Relaxed point defects in SnNa2O3 (C2/c)

Each is one defect in a periodic cell, named by the atoms that it adds and removes. Nearby atoms may have rearranged, and its site needn't be the most stable one. Unless it was free, the lattice is the bulk crystal's, which may come from another functional.

Sn in place of one O atom (Na24O35Sn13, charge -1, atomic moments summing to 0.6 μB), loosely relaxed in r2SCAN:
72
Lattice="-8.2951 -4.7935 0.0127 -8.2951 4.7935 0.0127 1.8611 0 -10.8729" pbc="T T T"
Na -2.308 0.771 -10.856
Na -10.549 -0.719 -10.803
Na 0.571 -0.607 -10.8
Na -7.88 0.767 -10.804
Na -10.61 2.363 -10.799
Na -5.077 2.383 -10.834
Sn -6.021 -2.482 -9.879
O -8.838 -0.883 -9.289
O -3.012 -0.84 -9.335
O -11.548 0.678 -9.265
O -0.619 0.854 -9.268
O -6.137 0.957 -9.307
O -3.146 2.534 -9.28
O -8.628 2.628 -9.283
O -5.863 3.877 -9.27
Sn -9.669 -2.356 -8.105
Sn -4.069 -2.385 -8.058
Sn -12.4 -0.779 -8.091
Sn -6.917 -0.721 -8.075
Sn -1.353 -0.743 -8.145
Na -9.648 0.836 -8.099
Na -4.132 0.813 -8.097
Sn -6.882 2.443 -8.131
Na -6.927 -4.037 -7.829
O -2.09 0.817 -6.958
O -7.645 0.85 -6.963
O -10.633 2.589 -6.962
O -5.148 2.586 -6.953
O -7.986 -2.207 -6.874
O -10.673 -0.957 -6.903
O -7.922 3.83 -6.921
O -5.099 -0.864 -6.821
O -13.114 0.743 -6.845
Na -3.225 2.37 -5.466
Na -8.689 -4.015 -5.403
Na -5.987 -2.366 -5.412
Na -8.839 -0.766 -5.388
Na -3.284 -0.757 -5.446
Na -11.402 0.738 -5.402
Na -5.902 0.763 -5.449
Na -8.765 2.388 -5.435
Na -6.044 4.03 -5.425
O -6.826 -3.858 -3.893
O -9.586 -2.562 -3.865
O -4.02 -2.582 -3.88
O -12.607 -0.824 -3.907
O -7.092 -0.826 -3.852
O -1.575 -0.84 -3.907
O -4.062 0.92 -3.933
O -9.593 0.953 -3.88
O -6.828 2.21 -3.911
Na -10.602 -0.814 -2.753
Sn -13.336 0.771 -2.767
Sn -2.306 0.761 -2.786
Sn -5.068 2.371 -2.794
Na -7.84 3.964 -2.764
Sn -7.83 -2.417 -2.668
Na -5.058 -0.83 -2.737
Sn -7.838 0.783 -2.743
Sn -10.59 2.386 -2.687
O -8.884 -3.892 -1.63
O -11.662 -2.607 -1.636
O -6.032 -2.634 -1.612
O -14.055 -0.861 -1.626
O -8.574 -0.773 -1.586
O -3.031 -0.804 -1.573
O -6.064 0.985 -1.601
O -8.829 2.221 -1.567
O -11.6 0.929 -1.547
Na -10.167 -2.297 -0.171
Na -14.986 0.326 -0.137
Na -6.65 -0.361 -0.005

Sn in place of one Na atom (Na23O36Sn13, charge +3), loosely relaxed in r2SCAN:
72
Lattice="-8.2951 -4.7935 0.0127 -8.2951 4.7935 0.0127 1.8611 0 -10.8729" pbc="T T T"
Na -5.092 2.332 -10.856
Na -4.979 -0.665 -10.841
Na -2.371 0.761 -10.845
O -5.759 4.086 -9.57
O -5.764 -2.431 -9.522
O -11.732 0.816 -9.509
O -8.635 -0.961 -9.315
O -3.114 -0.946 -9.323
O -6.186 0.807 -9.304
O -0.633 0.81 -9.312
O -8.627 2.586 -9.298
O -3.114 2.585 -9.321
Sn -4.102 -2.372 -8.18
Sn -12.388 -0.796 -8.165
Sn -1.361 -0.759 -8.151
Na -9.668 0.813 -8.166
Na -4.137 0.818 -8.159
Na -6.896 -3.986 -8.127
Sn -9.662 -2.41 -8.142
Sn -6.941 -0.774 -8.148
Sn -6.963 2.356 -8.121
O -5.19 -0.997 -7.09
O -13.093 0.806 -7.072
O -5.204 2.631 -7.116
O -7.892 -2.223 -7.013
O -10.668 -0.942 -7
O -7.652 0.79 -6.967
O -2.106 0.812 -6.979
O -10.671 2.566 -7.025
O -7.886 3.842 -6.995
Na -3.276 -0.77 -5.451
Na -5.985 -2.395 -5.424
Na -8.799 -0.724 -5.442
Na -5.942 0.72 -5.407
Na -11.416 0.795 -5.448
Na -0.375 0.75 -5.414
Na -8.755 2.4 -5.42
Na -3.205 2.384 -5.446
Na -6.058 4.024 -5.423
O -1.563 -0.8 -3.856
O -9.595 0.937 -3.875
O -4.088 0.93 -3.911
O -6.795 -3.793 -3.781
O -4.062 -2.573 -3.842
O -12.698 -0.841 -3.758
O -7.091 -0.817 -3.834
O -6.819 2.225 -3.84
O -9.574 -2.662 -3.733
Sn -7.83 -2.367 -2.68
Na -10.602 -0.826 -2.698
Na -5.079 -0.826 -2.69
Sn -2.383 0.737 -2.741
Sn -13.328 0.795 -2.682
Sn -7.854 0.782 -2.702
Sn -5.084 2.335 -2.717
Sn -10.582 2.378 -2.705
Na -7.839 3.974 -2.722
O -11.629 -2.605 -1.556
O -3.027 -0.803 -1.553
O -8.849 2.211 -1.552
O -8.561 -0.817 -1.527
O -11.605 0.949 -1.531
O -6.078 0.965 -1.538
O -6.093 -2.617 -1.352
O -8.573 -3.858 -1.289
O -14.217 -0.599 -1.323
Sn -6.914 -3.994 0.004
Na -9.752 -2.399 -0.002
Na -4.023 -2.326 0.005
Na -12.29 -0.811 -0.011
Na -1.359 -0.779 0
Na -9.753 0.742 -0.01

Sn in place of one Na atom (Na23O36Sn13, charge +1), loosely relaxed in r2SCAN:
72
Lattice="-8.2951 -4.7935 0.0127 -8.2951 4.7935 0.0127 1.8611 0 -10.8729" pbc="T T T"
Na 0.533 -0.766 -10.867
Na -4.983 -0.684 -10.848
Na -5.072 2.353 -10.825
O -11.731 0.805 -9.359
O -5.83 -2.225 -9.306
O -8.639 -0.96 -9.312
O -3.107 -0.96 -9.311
O -6.163 0.79 -9.283
O -0.618 0.801 -9.318
O -8.632 2.565 -9.276
O -3.109 2.58 -9.294
O -5.872 3.77 -9.21
Na -6.884 -3.997 -8.125
Sn -9.646 -2.404 -8.144
Sn -4.103 -2.365 -8.107
Sn -12.416 -0.847 -8.065
Sn -6.897 -0.791 -8.137
Sn -1.346 -0.788 -8.148
Na -9.658 0.804 -8.147
Na -4.118 0.802 -8.137
Sn -6.901 2.363 -8.087
O -7.895 -2.229 -6.999
O -5.143 -0.956 -6.978
O -10.652 -0.949 -6.974
O -13.118 0.801 -6.993
O -7.639 0.781 -6.962
O -2.086 0.803 -7.005
O -10.66 2.563 -6.981
O -7.901 3.835 -6.958
O -5.136 2.533 -6.927
Na -5.981 -2.394 -5.437
Na -8.82 -0.743 -5.446
Na -3.291 -0.746 -5.444
Na -5.908 0.748 -5.411
Na -0.384 0.748 -5.446
Na -11.412 0.763 -5.417
Na -8.755 2.4 -5.416
Na -3.206 2.386 -5.435
Na -6.07 4.025 -5.42
O -6.811 -3.814 -3.865
O -9.611 -2.55 -3.926
O -4.052 -2.557 -3.879
O -12.641 -0.813 -3.867
O -7.092 -0.793 -3.872
O -1.579 -0.803 -3.897
O -4.083 0.947 -3.896
O -9.587 0.958 -3.867
O -6.82 2.233 -3.854
Sn -7.879 -2.369 -2.784
Sn -13.325 0.794 -2.75
Sn -2.335 0.795 -2.768
Na -10.604 -0.805 -2.718
Na -5.078 -0.81 -2.706
Sn -7.837 0.805 -2.705
Sn -10.586 2.407 -2.71
Sn -5.074 2.387 -2.721
Na -7.847 3.989 -2.737
O -8.892 -3.797 -1.639
O -11.628 -2.569 -1.571
O -8.556 -0.808 -1.564
O -3.036 -0.797 -1.574
O -11.608 0.964 -1.55
O -6.1 -2.609 -1.504
O -14.076 -0.756 -1.531
O -6.08 0.965 -1.541
O -8.844 2.233 -1.547
Na -9.718 -2.396 -0.022
Na -12.307 -0.8 -0.002
Sn -15.251 0.76 0.006
Na -9.74 0.762 0.015
Na -4.21 0.758 -0.002
Na -12.342 2.45 0.016

Sn in place of one Na atom (Na23O36Sn13, charge +2, atomic moments summing to 0.9 μB), loosely relaxed in r2SCAN:
72
Lattice="-8.2951 -4.7935 0.0127 -8.2951 4.7935 0.0127 1.8611 0 -10.8729" pbc="T T T"
Na -4.979 -0.678 -10.851
Na -2.361 0.757 -10.853
Na -5.077 2.329 -10.841
O -11.762 0.802 -9.451
O -5.811 -2.321 -9.411
O -5.835 3.892 -9.359
O -8.64 -0.957 -9.314
O -3.112 -0.96 -9.314
O -6.165 0.798 -9.31
O -0.623 0.805 -9.316
O -8.636 2.573 -9.295
O -3.109 2.584 -9.302
Sn -6.911 -0.783 -8.157
Sn -1.349 -0.775 -8.151
Na -9.655 0.811 -8.156
Na -6.893 -3.983 -8.111
Sn -9.649 -2.409 -8.142
Sn -4.108 -2.373 -8.142
Sn -12.399 -0.824 -8.106
Na -4.124 0.809 -8.147
Sn -6.916 2.38 -8.135
O -7.891 -2.219 -7.008
O -5.163 -0.975 -7.037
O -10.655 -0.943 -6.984
O -13.101 0.801 -7.027
O -7.63 0.796 -6.99
O -2.095 0.805 -6.992
O -10.667 2.562 -7.006
O -5.165 2.578 -7.018
O -7.888 3.838 -6.985
Na -5.983 -2.387 -5.431
Na -3.279 -0.752 -5.437
Na -8.798 -0.727 -5.45
Na -0.383 0.745 -5.433
Na -11.413 0.777 -5.426
Na -5.915 0.752 -5.42
Na -8.747 2.394 -5.432
Na -3.196 2.383 -5.429
Na -6.065 4.016 -5.42
O -4.063 -2.567 -3.854
O -7.084 -0.801 -3.855
O -1.566 -0.797 -3.87
O -4.072 0.947 -3.881
O -9.589 0.953 -3.871
O -6.804 -3.799 -3.826
O -9.593 -2.6 -3.835
O -12.67 -0.825 -3.807
O -6.812 2.229 -3.843
Sn -7.856 -2.362 -2.74
Na -10.603 -0.811 -2.709
Na -5.07 -0.81 -2.7
Sn -13.336 0.791 -2.712
Sn -7.841 0.795 -2.706
Sn -2.334 0.769 -2.728
Sn -10.584 2.4 -2.708
Sn -5.074 2.367 -2.705
Na -7.839 3.975 -2.743
O -8.559 -0.81 -1.551
O -3.037 -0.803 -1.557
O -8.845 2.222 -1.551
O -8.772 -3.827 -1.496
O -11.622 -2.579 -1.548
O -11.613 0.96 -1.544
O -6.077 0.962 -1.538
O -6.12 -2.63 -1.411
O -14.156 -0.69 -1.423
Na -9.741 -2.389 -0.01
Na -4.043 -2.337 0.003
Na -12.3 -0.804 -0.003
Na -1.355 -0.78 -0.001
Na -9.75 0.75 -0.004
Sn -15.257 0.763 0.009
